Crystal record: LiY3PbP4 (P-43m)

This crystal was modelled from LiY3PbAs4 (P-43m; itself a randomly generated crystal) by replacing As by P.

Structure relaxed by r2SCAN in our DFT code. Also run on that structure: G0W0@PBE (VASP). Relaxed separately: PBEsol (VASP).

Computing times, on virtual CPUs of a shared Intel Xeon (Granite Rapids) server
Method | k-points | One run
r2SCAN (our DFT code) | 4×4×4 | 64 s on 1 CPU
PBEsol (VASP) | 4×4×4 | not given
MS2 (GPAW) | 4×4×4 | not given
PBEsol0 (VASP) | 2×2×2 | not given
G0W0@PBE (VASP) | 2×2×2 | not given
One run is the wall time to compute the 9-atom cell from scratch, at fixed geometry with those k-points, plus any analysis of its bands, orbitals and charges, which differs between methods.

The G0W0@PBE gap is rough, as its k-mesh is coarse. Spin-orbit coupling is left out of the properties listed below, though the crystal holds Pb. The formation energy's elemental references include orthorhombic P.

data_LiY3PbP4
_symmetry_space_group_name_H-M 'P-43m'
_symmetry_Int_Tables_number 215
_cell_length_a 6.413
_cell_length_b 6.413
_cell_length_c 6.413
_cell_angle_alpha 90
_cell_angle_beta 90
_cell_angle_gamma 90
loop_
_atom_site_label
_atom_site_fract_x
_atom_site_fract_y
_atom_site_fract_z
Li1 0.5 0.5 0.5
P1 0.2666 0.2666 0.2666
Y1 0 0.5 0.5
Pb1 0 0 0

At 0 K, PBEsol finds no imaginary vibration at the zone centre.

Band gap (eV): r2SCAN gives 1.06, G0W0@PBE gives 1.42, PBEsol gives 0.82
Formation energy (eV/atom): r2SCAN gives −0.985, PBEsol gives −0.770
Volume per atom (Å³): r2SCAN gives 29.31, PBEsol gives 28.34
Bulk modulus (GPa): r2SCAN gives 50, PBEsol gives 50
Harmonic-mean electron mass (m_e): r2SCAN gives 0.772
Harmonic-mean hole mass (m_e): r2SCAN gives 1.04

In r2SCAN the gap is indirect; the valence edge is mainly P p and Y d; the conduction edge is mainly Y d and Pb p. The hybrid PBEsol0 in the program VASP disagrees on the band gap, giving 1.94 eV.